Relaxed structures from a DFT study of these cases:
- a 2-atom Ni cluster on TiN(111), with a full layer of NH in the places of the next N
- a single Ni adatom on TiN(111), with a full layer of NH in the places of the next N
- a 3-atom Ni cluster on TiN(111), with a full layer of NH in the places of the next N
- a 4-atom Ni cluster on TiN(111), with a full layer of NH in the places of the next N
- a 5-atom Ni cluster on TiN(111), with a full layer of NH in the places of the next N
- a 6-atom Ni cluster on TiN(111), with a full layer of NH in the places of the next N

They can include metastable forms and reference structures, such as a clean host or a free molecule. Learned potentials proposed many of the starting structures, and made any amorphous part.

A slab (H12N48Ni6O12Ti48, net moment 5.4 μB), relaxed in RPBE with the first 48 atoms held:
126
Lattice="10.3475 0 0 -5.1737 8.9612 0 0 0 28.9" pbc="T T F"
O 1.725 0 2
O 6.898 0 2
O -0.862 1.494 2
O 4.311 1.494 2
O 1.725 2.987 2
O 6.898 2.987 2
O -0.862 4.481 2
O 4.311 4.481 2
O -3.449 5.974 2
O 1.725 5.974 2
O -0.862 7.468 2
O 4.311 7.468 2
Ti 3.449 0 2.95
Ti 8.623 0 2.95
Ti 0.862 1.494 2.95
Ti 6.036 1.494 2.95
Ti -1.725 2.987 2.95
Ti 3.449 2.987 2.95
Ti 0.862 4.481 2.95
Ti 6.036 4.481 2.95
Ti -1.725 5.974 2.95
Ti 3.449 5.974 2.95
Ti -4.312 7.468 2.95
Ti 0.862 7.468 2.95
N 0 0 4.17
N 5.174 0 4.17
N 2.587 1.494 4.17
N 7.761 1.494 4.17
N 0 2.987 4.17
N 5.174 2.987 4.17
N -2.587 4.481 4.17
N 2.587 4.481 4.17
N 0 5.974 4.17
N 5.174 5.974 4.17
N -2.587 7.468 4.17
N 2.587 7.468 4.17
Ti 1.725 0 5.389
Ti 6.898 0 5.389
Ti -0.862 1.494 5.389
Ti 4.311 1.494 5.389
Ti 1.725 2.987 5.389
Ti 6.898 2.987 5.389
Ti -0.862 4.481 5.389
Ti 4.311 4.481 5.389
Ti -3.449 5.974 5.389
Ti 1.725 5.974 5.389
Ti -0.862 7.468 5.389
Ti 4.311 7.468 5.389
N 3.449 -0.001 6.636
N 8.623 0 6.641
N 0.861 1.494 6.639
N 6.037 1.494 6.636
N -1.724 2.988 6.64
N 3.449 2.988 6.636
N 0.862 4.481 6.641
N 6.037 4.482 6.639
N -1.724 5.974 6.64
N 3.449 5.975 6.641
N -4.312 7.468 6.64
N 0.863 7.467 6.639
Ti -0.002 0.001 7.881
Ti 5.174 0 7.87
Ti 2.586 1.494 7.87
Ti 7.758 1.494 7.878
Ti -0.002 2.986 7.881
Ti 5.174 2.988 7.87
Ti -2.587 4.483 7.881
Ti 2.588 4.479 7.878
Ti 0.002 5.973 7.881
Ti 5.176 5.975 7.881
Ti -2.586 7.47 7.878
Ti 2.587 7.465 7.881
N 1.724 0 9.118
N 6.899 -0.001 9.118
N -0.862 1.494 9.125
N 4.312 1.494 9.108
N 1.724 2.987 9.118
N 6.899 2.988 9.118
N -0.862 4.481 9.126
N 4.312 4.482 9.118
N -3.449 5.974 9.125
N 1.725 5.974 9.125
N -0.862 7.467 9.118
N 4.311 7.468 9.126
Ti 3.45 0.002 10.364
Ti 8.628 0.006 10.387
Ti 0.878 1.494 10.378
Ti 6.035 1.494 10.363
Ti -1.719 2.981 10.387
Ti 3.45 2.986 10.364
Ti 0.865 4.488 10.387
Ti 6.028 4.467 10.378
Ti -1.732 5.973 10.387
Ti 3.441 5.976 10.387
Ti 0.854 7.482 10.379
Ti 6.039 7.46 10.387
N 5.172 0.004 11.46
N 2.591 1.494 11.46
N 7.761 1.494 11.466
N 0.005 2.988 11.469
N 5.172 2.984 11.46
N 2.587 4.481 11.466
N 7.759 4.476 11.468
N -0.004 5.978 11.469
N 5.17 5.971 11.468
N -2.587 7.468 11.466
N 2.585 7.473 11.469
N -5.168 8.96 11.469
H 0.034 0.013 12.489
H 5.141 0.057 12.489
H 2.651 1.494 12.489
H 7.654 1.492 12.488
H 5.14 2.927 12.489
H 0.034 2.973 12.489
H 2.638 4.387 12.488
H 7.734 4.46 12.489
H 5.169 5.941 12.489
H -0.006 6.01 12.489
H 2.558 7.488 12.489
H -2.534 7.561 12.488
Ni 4.936 0.25 15.08
Ni 2.873 1.43 15.081
Ni 4.925 2.627 15.072
Ni 6.844 1.448 15.228
Ni 2.936 3.681 15.235
Ni -2.219 8.14 15.236

A slab (H12N48Ni6O12Ti48, net moment 3.2 μB), relaxed in RPBE with the first 48 atoms held:
126
Lattice="10.3475 0 0 -5.1737 8.9612 0 0 0 28.9" pbc="T T F"
O 1.725 0 2
O 6.898 0 2
O -0.862 1.494 2
O 4.311 1.494 2
O 1.725 2.987 2
O 6.898 2.987 2
O -0.862 4.481 2
O 4.311 4.481 2
O -3.449 5.974 2
O 1.725 5.974 2
O -0.862 7.468 2
O 4.311 7.468 2
Ti 3.449 0 2.95
Ti 8.623 0 2.95
Ti 0.862 1.494 2.95
Ti 6.036 1.494 2.95
Ti -1.725 2.987 2.95
Ti 3.449 2.987 2.95
Ti 0.862 4.481 2.95
Ti 6.036 4.481 2.95
Ti -1.725 5.974 2.95
Ti 3.449 5.974 2.95
Ti -4.312 7.468 2.95
Ti 0.862 7.468 2.95
N 0 0 4.17
N 5.174 0 4.17
N 2.587 1.494 4.17
N 7.761 1.494 4.17
N 0 2.987 4.17
N 5.174 2.987 4.17
N -2.587 4.481 4.17
N 2.587 4.481 4.17
N 0 5.974 4.17
N 5.174 5.974 4.17
N -2.587 7.468 4.17
N 2.587 7.468 4.17
Ti 1.725 0 5.389
Ti 6.898 0 5.389
Ti -0.862 1.494 5.389
Ti 4.311 1.494 5.389
Ti 1.725 2.987 5.389
Ti 6.898 2.987 5.389
Ti -0.862 4.481 5.389
Ti 4.311 4.481 5.389
Ti -3.449 5.974 5.389
Ti 1.725 5.974 5.389
Ti -0.862 7.468 5.389
Ti 4.311 7.468 5.389
N 8.629 0.002 6.643
N 0.872 1.497 6.648
N 6.036 1.494 6.641
N -1.717 2.986 6.649
N 3.447 2.998 6.64
N 6.035 4.487 6.645
N 3.443 5.985 6.644
N -4.31 7.47 6.644
N 0.856 7.459 6.644
N -1.727 8.956 6.639
N 0.86 4.48 6.65
N -1.73 5.962 6.652
Ti 0.001 0.002 7.881
Ti 2.628 1.498 7.903
Ti 7.775 1.486 7.871
Ti -0.003 2.992 7.91
Ti 5.162 3.01 7.867
Ti 2.594 4.487 7.883
Ti 7.75 4.45 7.933
Ti -0.009 5.969 7.901
Ti 5.167 5.982 7.878
Ti -2.586 7.475 7.882
Ti 2.567 7.5 7.908
Ti -0.012 8.941 7.868
N 4.318 1.495 9.111
N 1.754 3.002 9.121
N 6.902 2.978 9.117
N 4.296 4.505 9.134
N 1.7 5.99 9.127
N 6.892 5.952 9.127
N -0.88 7.44 9.14
N 4.303 7.499 9.123
N -3.418 8.954 9.119
N 1.722 8.96 9.12
N -0.847 1.501 9.15
N -0.874 4.446 9.171
Ti 6.038 1.496 10.108
Ti 0.947 1.468 10.302
Ti 3.416 6.031 10.337
Ti 8.691 0.024 10.406
Ti 3.439 3.055 10.402
Ti 0.876 4.47 10.391
Ti 5.961 4.489 10.366
Ti -1.75 5.918 10.394
Ti 0.814 7.454 10.369
Ti 6.043 7.451 10.359
Ti -1.712 8.885 10.398
Ti -1.683 2.916 10.451
N 0.089 2.968 11.52
N 2.558 4.54 11.486
N 0.011 5.936 11.549
N 5.142 6.028 11.464
N -2.626 7.423 11.485
N -5.098 8.956 11.466
N 2.623 1.49 11.584
N 2.567 7.515 11.596
N 7.668 4.54 11.676
N 4.972 3.332 11.939
N 8.169 1.477 12.045
N -0.211 8.619 11.964
Ni 4.584 1.492 12.143
Ni 6.747 0.233 12.168
Ni 6.743 2.723 12.232
H 0.327 2.554 12.431
H 2.265 1.454 12.543
H 2.51 4.544 12.507
H 7.27 4.994 12.506
H 5.111 6.056 12.485
H 0.317 6.272 12.467
H 2.78 7.166 12.535
H -2.638 7.417 12.507
H -5.027 8.904 12.485
Ni -0.89 4.402 12.595
H 8.958 1.302 12.721
H 4.615 3.931 12.691
H -0.576 8.03 12.722
Ni 8.563 2.724 13.939
Ni -0.803 4.496 14.911
